Relaxed surfaces of Sc2Si3 (Fdd2)

Miller indices refer to the conventional cell with roughly a = 9.0 Å, b = 13.7 Å, c = 5.4 Å. A slab's termination, or an adsorbate's site, needn't be the most stable one. Unless it was free, the lattice is the bulk crystal's, which may come from another functional.

A (110) slab (12 Sc and 18 Si atoms), relaxed in r2SCAN with the first 12 atoms held:
30
Lattice="5.3266 0 0 0 8.2115 0 0 0 26.2198" pbc="T T F"
Si 4.816 1.619 11.223
Si 3.485 5.724 11.223
Si 0.008 7.461 11.585
Sc 2.661 0.15 12.175
Si 1.339 2.636 12.677
Sc 1.329 5.429 12.947
Sc 3.992 3.533 13.272
Si 4.003 6.325 13.543
Sc 5.324 0.599 14.045
Si 2.671 1.5 14.634
Si 0.821 3.237 14.997
Si 2.153 7.343 14.997
Si 1.097 8.1 7.628
Si 2.444 1.822 7.929
Sc 5.206 2.599 8.461
Si 3.979 5.136 8.893
Sc 3.947 7.963 9.12
Sc 1.31 6.074 9.533
Si 1.361 0.648 9.817
Sc 2.642 3.11 10.341
Si 5.311 4.031 10.794
Si 2.676 4.944 15.349
Sc 0.032 5.872 15.855
Sc 4.046 2.966 16.734
Si 4.025 0.175 16.868
Sc 1.36 0.903 16.984
Si 1.405 3.657 17.412
Sc 2.675 6.144 17.833
Si 0.117 7.165 18.408
Si 5.09 4.889 18.498

A (110) slab (12 Sc and 18 Si atoms), relaxed in r2SCAN with the first 12 atoms held:
30
Lattice="5.3266 0 0 0 8.2115 0 0 0 25.7176" pbc="T T F"
Si 1.339 0.601 10.721
Sc 2.661 3.087 11.223
Si 0.008 3.987 11.812
Si 4.816 1.619 12.175
Si 3.485 5.724 12.175
Si 0.008 7.461 12.537
Sc 2.661 0.15 13.126
Si 1.339 2.636 13.628
Sc 1.329 5.429 13.899
Sc 3.992 3.533 14.224
Si 4.003 6.325 14.494
Sc 5.324 0.599 14.997
Sc 0.134 5.782 7.612
Si 2.765 6.401 7.863
Si 2.131 4.09 8.486
Si 1.097 8.14 8.459
Si 2.639 1.765 8.763
Sc 5.305 2.681 9.339
Si 3.998 5.121 9.788
Sc 4.016 7.938 10.033
Sc 1.367 6.017 10.5
Si 2.673 1.491 15.549
Si 0.791 3.24 15.954
Si 2.232 7.345 15.999
Si 2.586 4.975 16.431
Sc 5.256 5.915 16.87
Sc 3.93 2.941 17.529
Si 3.893 0.236 17.557
Sc 1.231 1.028 17.845
Si 1.223 3.769 18.264

A (100) slab (12 Sc and 18 Si atoms), relaxed in r2SCAN:
30
Lattice="5.3266 0 0 -2.6633 6.8561 0 0 0 27.513" pbc="T T F"
Si 2.514 1.809 7.447
Sc -0.095 2.585 7.514
Si -1.619 6.852 8.216
Si -0.028 5.098 8.499
Sc 2.627 4.219 8.799
Sc 3.967 0.653 9.614
Si 1.369 1.816 9.72
Si -0.535 3.445 10.305
Si 1.349 5.075 11.031
Sc -1.307 6.154 11.055
Si 0.013 1.658 11.955
Sc 2.675 2.727 11.96
Si 3.514 0.013 12.599
Sc 0.016 4.119 13.306
Si 2.676 5.201 13.275
Sc 1.348 0.691 14.207
Si 4.008 1.773 14.238
Si 2.183 3.441 14.914
Si -1.318 5.086 15.558
Sc 1.343 6.155 15.553
Si 2.68 1.647 16.482
Sc 0.024 2.726 16.458
Si 0.797 0.017 17.208
Si 0.037 5.244 17.793
Sc 2.636 4.081 17.898
Sc 3.958 0.791 18.714
Si 1.304 1.67 19.014
Si -0.288 3.424 19.297
Sc -1.427 6.013 19.999
Si 1.182 5.237 20.066

A (120) slab (32 Sc and 48 Si atoms), relaxed in r2SCAN:
80
Lattice="5.3266 0 0 0 22.6892 0 0 0 25.8247" pbc="T T F"
Si 1.16 22.581 7.589
Si 1.252 8.023 7.816
Si 3.963 19.321 7.833
Si 2.653 1.525 8.447
Si 5.324 12.874 8.363
Sc 0.002 5.63 8.533
Sc 2.683 16.973 8.571
Sc 1.347 19.989 8.703
Sc 3.946 8.592 8.752
Si 2.179 3.819 8.86
Si 4.896 15.123 8.908
Si 5.299 17.585 9.05
Sc 4.008 21.893 8.977
Si 2.613 6.245 9.083
Sc 1.286 10.534 9.065
Sc 0.009 2.164 9.271
Sc 2.604 13.59 9.264
Si 3.95 11.211 9.474
Si 1.386 22.511 9.933
Si 0.783 7.801 10.163
Si 3.482 19.127 10.18
Si 3.967 4.335 10.484
Si 1.328 15.685 10.549
Si 2.614 9.254 11.141
Si 0.041 20.629 11.099
Sc 2.66 1.99 11.234
Sc 5.296 13.281 11.201
Sc 1.331 5.011 11.389
Sc 4.023 16.334 11.397
Si 4.825 0.301 11.543
Si 2.201 11.634 11.525
Sc 3.986 6.909 11.667
Sc 1.352 18.246 11.672
Sc 5.252 9.956 11.921
Si 0.004 2.646 12.025
Si 2.638 13.991 12.021
Sc 2.691 21.254 11.976
Si 1.319 7.562 12.523
Si 4.027 18.889 12.534
Si 3.449 4.161 12.898
Si 0.786 15.47 12.927
Si 1.363 0.743 13.291
Si 3.982 12.069 13.302
Si 5.302 5.641 13.804
Si 2.667 16.985 13.8
Sc 0.027 21.067 13.849
Sc 2.589 9.676 13.904
Sc 4.015 1.385 14.153
Sc 1.323 12.723 14.158
Si 4.864 7.998 14.299
Si 2.162 19.33 14.282
Sc 1.36 3.298 14.427
Sc 3.995 14.62 14.436
Sc 2.633 6.35 14.624
Sc 5.324 17.641 14.591
Si 5.278 10.377 14.684
Si 2.705 21.691 14.726
Si 3.992 3.946 15.276
Si 1.304 15.296 15.341
Si 0.819 0.504 15.644
Si 3.446 11.831 15.662
Si 4.049 19.81 15.892
Si 1.286 8.421 16.35
Sc 5.267 6.042 16.561
Sc 2.673 17.467 16.554
Si 5.276 13.387 16.742
Si 2.636 2.047 16.775
Sc 3.949 9.098 16.76
Sc 1.345 20.428 16.848
Si 2.232 4.509 16.917
Si 4.843 15.813 16.964
Sc 1.283 11.04 17.073
Sc 4.011 22.332 17.121
Sc 0.02 2.658 17.253
Sc 2.665 14.001 17.291
Si 5.316 18.106 17.377
Si 2.661 6.758 17.462
Si 1.3 0.31 17.992
Si 3.915 11.608 18.009
Si 3.824 19.74 18.236

A (010) slab (16 Sc and 24 Si atoms), relaxed in r2SCAN:
40
Lattice="5.3266 0 0 0 9.0385 0 0 0 28.6121" pbc="T T F"
Si 5.016 6.677 7.53
Sc 5.245 3.929 8.314
Sc 2.711 8.257 8.287
Si 3.898 1.61 8.904
Si 2.569 3.762 9.025
Si 1.335 6.119 9.17
Si 0.047 8.362 9.178
Sc 1.28 1.564 10.202
Sc 3.995 6.08 10.251
Si 3.544 0.014 10.831
Si 0.848 4.459 10.893
Sc 3.96 2.924 11.53
Sc 1.359 7.457 11.627
Si 0.014 0.652 12.523
Si 2.658 5.17 12.542
Si 1.322 2.879 12.67
Si 4.011 7.435 12.667
Sc 2.676 0.653 13.605
Sc 5.307 5.167 13.605
Si 4.802 2.273 14.286
Si 2.139 6.766 14.326
Sc 2.644 3.871 15.008
Sc 0.012 8.385 15.007
Si 1.348 1.604 15.945
Si 3.985 6.16 15.942
Si 5.321 3.868 16.07
Si 2.677 8.387 16.089
Sc 4.022 1.581 16.985
Sc 1.297 6.114 17.082
Si 3.511 4.579 17.719
Si 0.88 9.024 17.781
Sc 1.331 2.958 18.361
Sc 3.943 7.475 18.41
Si 2.71 0.677 19.434
Si 3.998 2.919 19.442
Si 5.232 5.277 19.587
Si 1.234 7.428 19.708
Sc 0.048 0.781 20.325
Sc 2.582 5.109 20.298
Si 2.353 2.361 21.082

A (151) slab (20 Sc and 30 Si atoms), relaxed in r2SCAN with the first 14 atoms held:
50
Lattice="5.2457 0 0 -1.5154 13.365 0 0 0 25.504" pbc="T T F"
Si 0.172 12.969 10.942
Si 4.605 2.736 10.992
Sc 0.402 9.565 12.158
Si 3.334 0.833 12.28
Si 1.756 7.034 12.417
Si 4.379 7.1 12.528
Sc 3.163 11.682 12.529
Si 2.958 3.332 12.708
Sc 0.483 4.588 12.775
Sc 0.703 1.325 13.089
Si 2.877 9.029 13.296
Si 0.548 12.162 13.346
Sc 3.106 5.626 14.512
Si -0.722 10.259 14.634
Sc 1.82 4.138 7.486
Si 3.158 8.66 7.479
Si 4.412 3.691 7.627
Si 3.055 1.704 7.754
Si 0.593 1.74 7.918
Sc 4.456 6.324 7.914
Si 2.724 10.969 7.905
Sc 0.336 12.561 8.145
Si 1.848 6.813 8.361
Sc 0.459 9.263 8.438
Sc 4.474 0.205 9.792
Si 0.486 4.633 9.774
Si -0.951 10.996 10.046
Si 1.712 11.056 10.164
Sc 1.95 2.257 10.318
Si 0.308 7.162 10.349
Sc 3.041 8.526 10.392
Sc 3.146 5.269 10.686
Si 4.438 3.09 14.771
Si 1.847 3.156 14.875
Sc 0.643 7.729 14.864
Sc 3.219 0.631 15.059
Si -1.033 12.838 15.112
Sc 1.888 10.762 15.473
Si 0.335 5.092 15.667
Si 3.226 8.261 15.704
Sc 0.616 1.698 16.903
Si 1.944 6.271 17.061
Sc 3.259 3.752 17.204
Si 0.445 12.565 17.202
Si 3.009 12.559 17.265
Sc -0.802 10.106 17.372
Sc -0.685 6.793 17.641
Si 1.658 8.661 17.579
Si 3.237 1.102 17.924
Si 0.579 4.357 18.014

A (131) slab (32 Sc and 48 Si atoms), relaxed in r2SCAN with the first 30 atoms held:
80
Lattice="9.7878 0 0 -1.2745 10.4136 0 0 0 27.8537" pbc="T T F"
Sc 0.504 4.556 11.73
Sc -0.133 9.763 11.73
Sc 8.466 1.829 11.883
Sc 7.829 7.036 11.883
Si 1.483 2.025 12.406
Si 0.845 7.232 12.406
Si 6.255 0.194 12.747
Si 5.618 5.401 12.747
Si 6.027 2.809 12.839
Si 5.39 8.016 12.839
Si 7.887 4.55 13.117
Si 7.25 9.757 13.117
Sc 3.831 1.18 13.688
Sc 3.194 6.387 13.688
Si 2.269 3.78 13.927
Si 1.632 8.987 13.927
Si -0.195 3.1 14.117
Si -0.832 8.307 14.117
Sc 0.791 0.587 14.783
Sc 0.154 5.793 14.783
Sc 7.393 1.477 14.969
Sc 6.756 6.684 14.969
Sc 4.93 3.957 15.122
Sc 4.293 9.163 15.122
Si 7.734 4.152 15.645
Si 7.097 9.359 15.645
Si 2.719 2.322 15.986
Si 2.082 7.529 15.986
Si 2.491 4.936 16.077
Si 1.854 10.143 16.077
Si 5.579 9.33 7.498
Si 6.334 4.164 7.69
Si 7.883 9.66 7.817
Sc 6.77 6.845 8.338
Sc 7.374 1.619 8.355
Sc 4.305 2.514 8.564
Sc 3.664 7.713 8.552
Sc 0.983 10.063 8.648
Sc 1.692 4.895 8.666
Si 4.515 5.147 8.88
Si 3.845 10.364 8.924
Si 1.775 2.307 9.179
Si 1.178 7.461 9.312
Si 9.318 3.222 9.407
Si 9.024 5.878 9.467
Si 8.712 8.341 9.648
Si -0.088 0.746 9.655
Sc 6.173 9.46 10.417
Sc 6.791 4.249 10.471
Si 5.833 1.613 10.681
Si 5.221 6.848 10.652
Si 3.242 1.047 10.815
Si 2.641 6.261 10.86
Sc 3.681 3.702 11.493
Sc 3.062 8.916 11.501
Si 4.988 1.472 16.425
Si 4.347 6.709 16.437
Sc 0.285 3.286 16.847
Sc -0.382 8.484 16.873
Si 9.233 0.654 17.179
Si 8.588 5.88 17.179
Si 6.047 5.249 17.345
Si 6.676 0.039 17.43
Sc 7.073 2.744 17.977
Sc 6.431 7.923 17.985
Sc 3.121 8.843 18.211
Sc 3.834 3.64 18.284
Sc 1.966 0.827 18.361
Sc 1.377 6.066 18.38
Si 4.701 1.085 19.005
Si 4.236 6.426 18.956
Si 9.028 4.449 19.237
Si 9.352 1.938 19.313
Si 8.321 9.594 19.283
Si 8.659 7.069 19.374
Si 1.383 3.439 19.544
Si 0.716 8.608 19.54
Sc 7.2 0.429 20.043
Sc 6.489 5.233 19.999
Si 5.66 2.683 20.348

A (101) slab (20 Sc and 30 Si atoms), relaxed in r2SCAN with the first 16 atoms held:
50
Lattice="5.2457 0 0 0 13.7121 0 0 0 25.1218" pbc="T T F"
Si 4.474 6.856 10.788
Si 1.851 10.284 10.788
Sc 3.351 0.702 12.039
Sc 0.728 2.726 12.039
Si 0.73 8.505 12.05
Si 3.353 8.635 12.05
Si 4.85 5.207 12.714
Sc 2.218 6.154 12.707
Sc 4.841 10.986 12.707
Si 2.227 11.933 12.714
Si 0.58 0 13.083
Si 3.203 3.428 13.083
Si 2.082 1.649 14.344
Si 4.705 1.779 14.344
Sc 4.703 7.558 14.333
Sc 2.08 9.582 14.333
Sc 0.49 0.665 7.484
Sc 3.113 2.763 7.484
Si 3.298 8.53 7.54
Si 0.676 8.61 7.54
Si 0.389 3.445 7.749
Si 3.012 13.695 7.749
Sc 4.631 6.136 8.11
Sc 2.008 11.005 8.11
Si 1.966 5.146 8.164
Si 4.589 11.994 8.164
Si 2.087 1.666 9.684
Si 4.709 1.762 9.684
Sc 1.978 7.482 9.741
Sc 4.6 9.658 9.741
Sc 3.452 4.116 10.417
Si 0.839 5.005 10.4
Si 3.462 12.135 10.4
Sc 0.829 13.024 10.417
Sc 0.981 4.125 14.937
Sc 3.604 13.015 14.937
Si 3.581 5.085 15.034
Si 0.958 12.055 15.034
Si 1.925 6.889 15.423
Si 4.548 10.251 15.423
Sc 0.891 0.66 16.704
Sc 3.514 2.768 16.704
Si 3.376 8.492 16.774
Si 0.753 8.648 16.774
Si 2.305 5.201 17.347
Sc 4.945 6.093 17.285
Sc 2.322 11.047 17.285
Si 4.928 11.939 17.347
Si 0.809 3.431 17.601
Si 3.432 13.709 17.601
